Relaxed surfaces of CsAlTiO4 (F-43m)

Miller indices refer to the conventional cell with roughly a = 8.2 Å. A slab's termination, or an adsorbate's site, needn't be the most stable one. Unless it was free, the lattice is the bulk crystal's, which may come from another functional.

A (110) slab (4 Al, 4 Cs, 16 O and 4 Ti atoms), relaxed in r2SCAN with the first 12 atoms held:
28
Lattice="5.8098 0 0 0 8.2163 0 0 0 28.0398" pbc="T T F"
Al 0 2.054 12.567
O 1.432 3.067 12.567
O 4.377 3.067 12.567
Ti 2.905 4.108 12.567
Cs 0 6.162 12.567
O 0 1.041 14
O 2.905 5.149 14.04
Ti 0 0 15.472
Cs 2.905 2.054 15.472
Al 2.905 6.162 15.472
O 1.473 7.175 15.472
O 4.337 7.175 15.472
O 0 1.37 8.417
Cs 2.905 2.178 8.741
O 1.479 7.246 9.532
O 4.33 7.246 9.532
Ti 0 0.154 9.61
Al 2.905 6.539 10.022
O 2.905 5.205 11.077
O 0 0.929 11.251
O 2.905 5.037 16.789
O 0 1.097 16.963
Al 0 2.431 18.018
Ti 2.905 4.262 18.43
O 1.426 3.138 18.508
O 4.384 3.138 18.508
Cs 0 6.286 19.299
O 2.905 5.478 19.623

A (110) slab (4 Al, 4 Cs, 16 O and 4 Ti atoms), relaxed in r2SCAN with the first 14 atoms held:
28
Lattice="5.8098 0 0 0 8.2163 0 0 0 26.5672" pbc="T T F"
O 0 1.041 11.135
O 2.905 5.149 11.095
Al 0 2.054 12.567
O 1.432 3.067 12.567
O 4.377 3.067 12.567
Ti 2.905 4.108 12.567
Cs 0 6.162 12.567
O 0 1.041 14
O 2.905 5.149 14.04
Ti 0 0 15.472
Cs 2.905 2.054 15.472
Al 2.905 6.162 15.472
O 1.473 7.175 15.472
O 4.337 7.175 15.472
Cs 2.905 2.196 8.014
O 0 1.096 8.236
O 2.905 5.093 8.261
Ti 0 0.03 9.607
Al 2.905 6.164 9.632
O 1.481 7.167 9.7
O 4.328 7.167 9.7
O 2.905 5.27 17.014
O 0 1.018 17.072
Al 0 2.355 18.089
Ti 2.905 4.097 18.358
Cs 0 6.3 18.372
O 1.385 3.14 18.61
O 4.425 3.14 18.61

A (331) slab (6 Al, 6 Cs, 24 O and 6 Ti atoms), relaxed in r2SCAN with the first 19 atoms held:
42
Lattice="5.8098 0 0 2.9049 12.6621 0 0 0 28.6713" pbc="T T F"
O 5.81 3.341 11.96
O 4.337 9.649 11.986
O 7.282 9.649 11.986
Al 2.905 8.664 12.218
O 5.81 12.014 12.942
Cs 2.905 4.665 13.161
Ti 5.81 2.666 13.632
O 2.905 8.006 13.845
O 1.473 1.652 13.871
O 4.337 1.652 13.871
Al 2.905 0.666 14.103
O 5.81 4.017 14.826
Cs 5.81 9.33 15.046
Ti 2.905 7.331 15.517
O 2.905 0.009 15.73
O 4.377 6.317 15.756
O 7.242 6.317 15.756
Al 5.81 5.331 15.988
O 2.905 8.682 16.711
O 2.905 7.117 8.451
Cs 5.81 8.318 8.799
Ti 2.905 6.125 9.827
O 1.449 4.97 10.029
O 4.361 4.97 10.029
O 5.81 11.286 10.068
Al 5.81 4.408 10.607
Cs 2.905 12.317 10.632
O 2.905 7.189 11.299
Ti 5.81 10.671 11.68
Cs 5.81 1.626 16.87
Al 2.905 10.242 17.339
Ti 5.81 12.119 17.398
O 5.81 4.561 17.55
O 4.338 11.073 17.631
O 7.282 11.073 17.631
O 2.905 0.908 18.492
Ti 5.81 4.24 19.339
Al 2.905 2.378 19.366
Cs 2.905 6.36 19.455
O 1.478 3.166 19.69
O 4.332 3.166 19.69
O 5.81 5.733 20.155

A (111) slab (3 Al, 3 Cs, 12 O and 3 Ti atoms), relaxed in r2SCAN with the first 7 atoms held:
21
Lattice="5.8098 0 0 -2.9049 5.0314 0 0 0 28.8568" pbc="T T F"
O 0 0 12.934
Cs 2.905 1.677 13.551
Ti 0 0 14.737
O 0 1.7 15.338
O -1.432 4.181 15.338
O 1.432 4.181 15.338
Al 0 3.354 15.923
O 2.905 1.677 8.267
Cs 0 3.354 8.544
Ti 2.905 1.677 9.99
O 1.436 0.829 10.673
O 4.374 0.829 10.673
O 2.905 3.374 10.673
Al 0 0 11.126
O 0 3.354 17.731
Cs 0 0 18.004
Ti 0 3.354 19.502
O 2.905 0.016 20.131
O 1.466 2.508 20.131
O 4.344 2.508 20.131
Al 2.905 1.677 20.274
